Relaxed structures: Pnma NiSi(001) on Pm-3m HfRu(100)

6 cells of NiSi(001) on 10 of HfRu(100), with [100] along [013]; the film is strained by +1.9% and −0.4% in the plane and −1.3% along its normal. The learned potential PET-MAD placed the film on the substrate, for up to three pairs of terminations. DFT then relaxed up to 6 Å on each side of the interface, with the rest of the substrate held and the rest of the film rigid, and the same atoms of each slab alone.

The interface (40 Hf, 60 Ni, 40 Ru and 60 Si atoms), relaxed in r2SCAN+rVV10:
200
Lattice="3.2194 9.6583 0 -9.6583 3.2194 0 0 0 38.4" pbc="T T F"
Hf -9.655 3.223 6.699
Hf -6.436 3.223 6.699
Hf -3.217 3.223 6.699
Hf 0.003 3.223 6.699
Hf -6.436 6.442 6.699
Hf -3.217 6.442 6.699
Hf 0.003 6.442 6.699
Hf -6.436 9.662 6.699
Hf -3.217 9.662 6.699
Hf 0.003 9.662 6.699
Ru -1.609 1.608 8.238
Ru -8.048 4.827 8.238
Ru -4.829 4.827 8.238
Ru -1.609 4.827 8.238
Ru 1.61 4.827 8.238
Ru -4.829 8.047 8.238
Ru -1.609 8.047 8.238
Ru 1.61 8.047 8.238
Ru -4.829 11.266 8.238
Ru -1.609 11.266 8.238
Hf -9.656 3.219 9.926
Hf -6.436 3.219 9.926
Hf -3.217 3.219 9.926
Hf 0.003 3.219 9.926
Hf -6.436 6.439 9.926
Hf -3.217 6.439 9.926
Hf 0.003 6.439 9.926
Hf -6.436 9.658 9.926
Hf -3.217 9.658 9.926
Hf 0.003 9.658 9.926
Ru -4.829 1.61 11.528
Ru -1.61 1.61 11.528
Ru -8.049 4.829 11.528
Ru -4.829 4.829 11.528
Ru -1.61 4.829 11.528
Ru 1.61 4.829 11.528
Ru -4.829 8.049 11.528
Ru -1.61 8.049 11.528
Ru 1.61 8.049 11.528
Ru -4.829 11.268 11.528
Hf -0.007 3.231 13.116
Hf -6.434 6.436 13.148
Hf -0.007 9.668 13.109
Hf 3.215 9.656 13.133
Hf -6.446 3.207 13.156
Hf -3.23 3.232 13.176
Hf -3.218 6.436 13.173
Hf 0.003 6.439 13.156
Hf -6.432 9.65 13.172
Hf -3.225 9.651 13.167
Ru -4.857 1.625 14.726
Ru -1.629 1.641 14.677
Ru -8.061 4.823 14.728
Ru -1.609 4.86 14.73
Ru -8.028 8.047 14.724
Ru -1.607 8.041 14.73
Ru 1.627 8.051 14.71
Ru -4.846 11.243 14.744
Ru -4.842 4.823 14.764
Ru -4.824 8.022 14.761
Hf 0.001 9.689 16.242
Hf -0.037 0.025 16.333
Hf -0.01 3.252 16.268
Hf -6.512 3.169 16.408
Hf -6.423 6.368 16.371
Hf 0.071 6.503 16.404
Hf -3.22 9.574 16.424
Hf -3.29 3.327 16.488
Hf -3.189 6.436 16.48
Hf -6.429 9.602 16.472
Ru -1.702 1.698 17.732
Ru -1.435 4.937 17.836
Ru -1.633 11.152 17.821
Ru -8.043 7.93 17.872
Ru -4.792 7.863 17.916
Ru -1.418 8.168 17.897
Ru 1.598 8.224 17.883
Ru -4.854 11.229 17.874
Ru -8.368 4.862 18.072
Ru -5.407 4.584 18.365
Si -0.226 3.354 19.097
Si -6.651 6.443 19.131
Si 0.139 9.882 19.057
Si -3.285 4.927 19.24
Si -6.343 12.475 19.238
Ni 0.539 6.488 19.569
Si -3.175 11.128 19.573
Ni -2.54 7.188 19.789
Ni -4.022 2.646 19.875
Ni -7.367 3.487 19.923
Ni -6.008 8.553 19.938
Ni -0.953 1.452 20.063
Ni 1.413 4.258 20.419
Ni -1.273 5.012 20.403
Ni -4.745 6.396 20.371
Ni -1.68 9.737 20.436
Ni 1.453 8.751 20.552
Ni -5.179 10.869 20.56
Si -3.906 8.761 20.764
Si -5.419 4.148 20.874
Si -8.618 5.137 21.008
Si -0.674 7.698 20.96
Si -7.337 9.913 20.996
Si -2.209 3.021 21.1
Si -4.409 1.733 21.942
Si -2.911 6.286 21.868
Si -6.17 7.466 21.921
Si -7.698 2.772 22.036
Si -1.223 0.654 22.111
Si 0.268 5.293 22.095
Ni -3.356 10.333 22.498
Ni -5.008 5.551 22.644
Ni -0.157 9.302 22.573
Ni -6.61 11.434 22.62
Ni -1.781 4.499 22.738
Ni -8.141 6.601 22.695
Ni -5.768 3.096 23.237
Ni -1.014 6.911 23.233
Ni -4.137 7.926 23.179
Ni -2.571 2.077 23.315
Ni -8.97 4.2 23.315
Ni -7.408 9.038 23.251
Si -0.428 3.038 23.84
Si -3.706 4.127 23.842
Si 1.13 7.848 23.807
Si -2.08 8.943 23.798
Si -5.256 9.961 23.759
Si -6.86 5.165 23.856
Si -1.482 5.303 24.803
Si -4.701 6.376 24.803
Si -7.921 7.449 24.803
Si 0.128 10.132 24.803
Si -3.092 11.205 24.803
Si -6.311 12.278 24.803
Ni -0.977 1.449 25.356
Ni -4.197 2.522 25.356
Ni -7.416 3.595 25.356
Ni 0.633 6.278 25.356
Ni -2.587 7.351 25.356
Ni -5.806 8.424 25.356
Ni -0.172 3.863 26.037
Ni -3.392 4.936 26.037
Ni -6.611 6.01 26.037
Ni 1.437 8.693 26.037
Ni -1.782 9.766 26.037
Ni -5.002 10.839 26.037
Si -2.287 2.889 26.591
Si -5.506 3.962 26.591
Si -8.726 5.035 26.591
Si -0.677 7.718 26.591
Si -3.897 8.791 26.591
Si -7.116 9.864 26.591
Si -1.249 0.63 27.54
Si -4.468 1.703 27.54
Si -7.688 2.776 27.54
Si 0.361 5.459 27.54
Si -2.859 6.532 27.54
Si -6.078 7.605 27.54
Ni -1.752 4.489 28.096
Ni -4.972 5.562 28.096
Ni -8.191 6.635 28.096
Ni -0.143 9.318 28.096
Ni -3.362 10.391 28.096
Ni -6.581 11.464 28.096
Ni -2.565 2.051 28.767
Ni -5.785 3.124 28.767
Ni -9.004 4.197 28.767
Ni -0.956 6.88 28.767
Ni -4.175 7.953 28.767
Ni -7.395 9.026 28.767
Si -0.458 3.005 29.258
Si -3.678 4.078 29.258
Si -6.897 5.151 29.258
Si 1.152 7.834 29.258
Si -2.068 8.907 29.258
Si -5.287 9.98 29.258
Si -1.487 5.288 30.338
Si -4.706 6.361 30.338
Si -7.926 7.434 30.338
Si 0.123 10.117 30.338
Si -3.096 11.19 30.338
Si -6.316 12.263 30.338
Ni -0.999 1.381 30.764
Ni -4.218 2.454 30.764
Ni -7.438 3.527 30.764
Ni 0.611 6.21 30.764
Ni -2.609 7.283 30.764
Ni -5.828 8.356 30.764
Ni -0.21 3.752 31.418
Ni -3.43 4.825 31.418
Ni -6.649 5.898 31.418
Ni 1.4 8.581 31.418
Ni -1.82 9.654 31.418
Ni -5.039 10.727 31.418
Si -2.281 2.901 31.736
Si -5.5 3.975 31.736
Si -8.72 5.048 31.736
Si -0.671 7.731 31.736
Si -3.891 8.804 31.736
Si -7.11 9.877 31.736

The strained slab of Pnma NiSi(001) alone (60 Ni and 60 Si atoms), relaxed in r2SCAN+rVV10:
120
Lattice="3.2194 9.6583 0 -9.6583 3.2194 0 0 0 25.6" pbc="T T F"
Si -4.612 6.838 6.554
Si -6.164 12.721 6.554
Si -7.957 7.21 6.983
Si -3.259 11.017 6.994
Ni -4.399 2.337 7.226
Ni -7.28 3.448 7.171
Si -1.57 5.268 7.176
Ni 0.637 6.024 7.226
Ni -6.067 8.407 7.17
Si 0.12 10.06 7.167
Ni -1.124 1.456 7.254
Ni -2.528 7.291 7.256
Ni -3.718 5.072 7.713
Ni -6.346 5.885 7.72
Ni 1.722 8.624 7.715
Ni -5.347 10.919 7.719
Ni -0.243 3.721 7.935
Ni -1.869 9.627 7.936
Si -2.48 3.026 8.196
Si -8.639 5.008 8.16
Si -0.495 7.727 8.193
Si -4.042 8.842 8.158
Si -5.5 3.873 8.429
Si -7.226 9.817 8.433
Si -1.248 0.588 9.325
Si -7.761 2.739 9.299
Si -2.945 6.519 9.326
Si -6.102 7.551 9.299
Si -4.53 1.636 9.408
Si 0.312 5.389 9.408
Ni -1.825 4.494 9.834
Ni -8.196 6.576 9.834
Ni -0.139 9.295 9.834
Ni -3.45 10.361 9.833
Ni -5.009 5.553 9.911
Ni -6.614 11.455 9.912
Ni -2.57 2.058 10.521
Ni -9.021 4.208 10.534
Ni -1.004 6.901 10.52
Ni -4.212 7.971 10.534
Ni -5.834 3.136 10.576
Ni -7.404 9.026 10.577
Si -0.471 3.045 11.068
Si -3.693 4.105 11.104
Si -6.928 5.186 11.11
Si 1.122 7.865 11.104
Si -2.091 8.951 11.068
Si -5.299 10.009 11.11
Si -1.514 5.301 12.062
Si -4.733 6.375 12.062
Si -7.953 7.448 12.062
Si 0.096 10.131 12.062
Si -3.124 11.204 12.062
Si -6.343 12.277 12.062
Ni -1.009 1.447 12.615
Ni -4.229 2.52 12.615
Ni -7.448 3.593 12.615
Ni 0.601 6.276 12.615
Ni -2.619 7.349 12.615
Ni -5.838 8.422 12.615
Ni -0.204 3.862 13.296
Ni -3.424 4.935 13.296
Ni -6.643 6.008 13.296
Ni 1.405 8.691 13.296
Ni -1.814 9.764 13.296
Ni -5.034 10.837 13.296
Si -2.319 2.887 13.85
Si -5.538 3.96 13.85
Si -8.758 5.033 13.85
Si -0.709 7.716 13.85
Si -3.929 8.789 13.85
Si -7.148 9.862 13.85
Si -1.281 0.628 14.799
Si -4.5 1.702 14.799
Si -7.72 2.775 14.799
Si 0.329 5.457 14.799
Si -2.891 6.531 14.799
Si -6.11 7.604 14.799
Ni -1.784 4.487 15.355
Ni -5.004 5.56 15.355
Ni -8.223 6.633 15.355
Ni -0.175 9.316 15.355
Ni -3.394 10.389 15.355
Ni -6.613 11.463 15.355
Ni -2.597 2.049 16.026
Ni -5.817 3.122 16.026
Ni -9.036 4.195 16.026
Ni -0.988 6.878 16.026
Ni -4.207 7.951 16.026
Ni -7.427 9.024 16.026
Si -0.49 3.003 16.517
Si -3.709 4.076 16.517
Si -6.929 5.149 16.517
Si 1.12 7.832 16.517
Si -2.1 8.905 16.517
Si -5.319 9.978 16.517
Si -1.519 5.286 17.598
Si -4.738 6.359 17.598
Si -7.957 7.432 17.598
Si 0.091 10.115 17.598
Si -3.128 11.188 17.598
Si -6.348 12.261 17.598
Ni -1.031 1.379 18.023
Ni -4.25 2.452 18.023
Ni -7.47 3.525 18.023
Ni 0.579 6.208 18.023
Ni -2.641 7.281 18.023
Ni -5.86 8.354 18.023
Ni -0.242 3.751 18.677
Ni -3.462 4.824 18.677
Ni -6.681 5.897 18.677
Ni 1.368 8.58 18.677
Ni -1.852 9.653 18.677
Ni -5.071 10.726 18.677
Si -2.313 2.9 18.995
Si -5.532 3.973 18.995
Si -8.752 5.046 18.995
Si -0.703 7.729 18.995
Si -3.923 8.802 18.995
Si -7.142 9.875 18.995

The interface (40 Hf, 60 Ni, 40 Ru and 60 Si atoms), relaxed in r2SCAN+rVV10:
200
Lattice="3.2194 9.6583 0 -9.6583 3.2194 0 0 0 38.4" pbc="T T F"
Ru -1.61 1.605 6.653
Ru -8.049 4.825 6.653
Ru -4.83 4.825 6.653
Ru -1.61 4.825 6.653
Ru -8.049 8.044 6.653
Ru -4.829 8.044 6.653
Ru -1.61 8.044 6.653
Ru 1.609 8.044 6.653
Ru -4.83 11.264 6.653
Ru -1.61 11.264 6.653
Hf -6.438 3.216 7.955
Hf -3.219 3.216 7.955
Hf 0.001 3.216 7.955
Hf -6.438 6.435 7.955
Hf -3.219 6.435 7.955
Hf 0.001 6.435 7.955
Hf -6.438 9.654 7.955
Hf -3.218 9.654 7.955
Hf 0.001 9.654 7.955
Hf -6.438 12.874 7.955
Ru -1.609 1.608 9.67
Ru -8.048 4.827 9.67
Ru -4.828 4.827 9.67
Ru -1.609 4.827 9.67
Ru -8.048 8.046 9.67
Ru -4.828 8.046 9.67
Ru -1.609 8.046 9.67
Ru 1.611 8.046 9.67
Ru -4.828 11.266 9.67
Ru -1.609 11.266 9.67
Hf 0 0 11.209
Hf -6.439 3.219 11.209
Hf -3.219 3.219 11.209
Hf 0 3.219 11.209
Hf -6.439 6.439 11.209
Hf -3.219 6.439 11.209
Hf 0 6.439 11.209
Hf -6.439 9.658 11.209
Hf -3.219 9.658 11.209
Hf 0 9.658 11.209
Ru -4.817 8.023 12.839
Ru 1.616 8.042 12.843
Ru -4.83 11.266 12.849
Ru -4.821 1.609 12.851
Ru -1.599 1.61 12.882
Ru -8.05 4.81 12.886
Ru -4.82 4.807 12.857
Ru -1.591 4.808 12.879
Ru -8.045 8.023 12.855
Ru -1.591 8.031 12.858
Hf -6.428 6.39 14.421
Hf -3.181 6.388 14.438
Hf 0.032 6.411 14.444
Hf -6.424 9.633 14.393
Hf -3.207 9.635 14.372
Hf 0.013 9.66 14.412
Hf -6.443 3.195 14.492
Hf -3.197 3.21 14.499
Hf 0.017 3.193 14.491
Hf 3.217 9.649 14.49
Ru -4.86 1.619 16.015
Ru -4.776 7.945 15.965
Ru 1.629 8.04 15.997
Ru -4.846 11.197 16.028
Ru -4.788 4.795 16.055
Ru -1.558 4.825 16.147
Ru -7.993 8.006 16.065
Ru -1.549 8.004 16.052
Ru -1.597 1.603 16.155
Ru -8.038 4.772 16.164
Hf -3.249 9.456 17.526
Hf -6.253 6.381 17.618
Hf -6.293 9.512 17.601
Hf -0.156 9.857 17.586
Hf 0.025 3.305 17.745
Hf -3.052 6.408 17.749
Hf 0.268 6.545 17.716
Hf -6.525 2.667 17.927
Hf -3.439 3.398 17.903
Hf 3.014 9.395 17.867
Si -8.026 4.7 18.688
Ni -1.387 4.925 19.097
Si -1.86 1.586 19.224
Si -1.305 8.185 19.3
Si -5.849 4.545 19.649
Si 2.046 7.184 19.657
Si -4.633 8.793 19.675
Ni 0.849 9.041 19.943
Ni -2.491 10.065 19.932
Ni -5.399 10.969 19.932
Ni -3.804 5.225 19.97
Ni -7.329 6.296 20.109
Ni -0.024 2.159 20.265
Ni -4.798 2.772 20.509
Ni -0.064 6.639 20.548
Ni -3.054 7.576 20.597
Ni -7.847 3.728 20.697
Ni -6.58 8.631 20.656
Si 0.765 4.505 20.879
Si 2.86 9.355 21.026
Si -5.267 6.651 21.053
Si -0.516 10.454 21.083
Si -1.981 5.516 21.196
Si -3.619 11.442 21.222
Si -1.139 3 22.042
Si -4.221 4.353 22.076
Si 0.594 8.209 22.069
Si -2.607 9.19 22.12
Si -5.884 10.229 22.106
Si -7.46 5.421 22.192
Ni 1.587 6.062 22.611
Ni 0.168 1.195 22.678
Ni -3.242 2.331 22.681
Ni -6.32 3.391 22.708
Ni -1.5 7.16 22.682
Ni -4.743 8.202 22.661
Ni 0.783 3.657 23.302
Ni -2.27 4.672 23.31
Ni -5.526 5.806 23.347
Ni 2.494 8.484 23.321
Ni -0.712 9.575 23.369
Ni -3.95 10.614 23.378
Si -1.825 0.892 23.849
Si -6.718 7.841 23.828
Si -5.075 1.942 23.939
Si -8.242 3 23.916
Si -0.22 5.708 23.917
Si -3.42 6.758 23.883
Si 0.348 2.06 24.861
Si -2.871 3.133 24.861
Si -6.091 4.206 24.861
Si 1.958 6.889 24.861
Si -1.262 7.962 24.861
Si -4.481 9.036 24.861
Ni -0.757 4.108 25.414
Ni -3.976 5.181 25.414
Ni -7.196 6.254 25.414
Ni 0.853 8.937 25.414
Ni -2.366 10.01 25.414
Ni -5.586 11.083 25.414
Ni -1.562 1.694 26.096
Ni -4.781 2.767 26.096
Ni -8.001 3.84 26.096
Ni 0.048 6.523 26.096
Ni -3.171 7.596 26.096
Ni -6.391 8.669 26.096
Si 1.153 4.475 26.649
Si -2.067 5.548 26.649
Si -5.286 6.621 26.649
Si 2.763 9.304 26.649
Si -0.457 10.377 26.649
Si -3.676 11.45 26.649
Si -1.029 3.289 27.599
Si -4.248 4.362 27.599
Si -7.468 5.436 27.599
Si 0.581 8.118 27.599
Si -2.638 9.192 27.599
Si -5.858 10.265 27.599
Ni 0.078 1.246 28.154
Ni -3.142 2.319 28.154
Ni -6.361 3.392 28.154
Ni 1.688 6.075 28.154
Ni -1.532 7.148 28.154
Ni -4.751 8.221 28.154
Ni 0.875 3.637 28.826
Ni -2.345 4.71 28.826
Ni -5.564 5.783 28.826
Ni 2.484 8.466 28.826
Ni -0.735 9.539 28.826
Ni -3.955 10.612 28.826
Si -1.847 0.835 29.316
Si -5.067 1.908 29.316
Si -8.286 2.981 29.316
Si -0.238 5.664 29.316
Si -3.457 6.737 29.316
Si -6.676 7.81 29.316
Si 0.344 2.045 30.397
Si -2.876 3.118 30.397
Si -6.095 4.191 30.397
Si 1.953 6.874 30.397
Si -1.266 7.947 30.397
Si -4.486 9.02 30.397
Ni -0.778 4.04 30.823
Ni -3.998 5.113 30.823
Ni -7.217 6.186 30.823
Ni 0.831 8.869 30.823
Ni -2.388 9.942 30.823
Ni -5.608 11.015 30.823
Ni -1.599 1.582 31.476
Ni -4.819 2.655 31.476
Ni -8.038 3.729 31.476
Ni 0.01 6.411 31.476
Ni -3.209 7.484 31.476
Ni -6.429 8.558 31.476
Si 1.159 4.487 31.795
Si -2.06 5.561 31.795
Si -5.28 6.634 31.795
Si 2.769 9.317 31.795
Si -0.451 10.39 31.795
Si -3.67 11.463 31.795
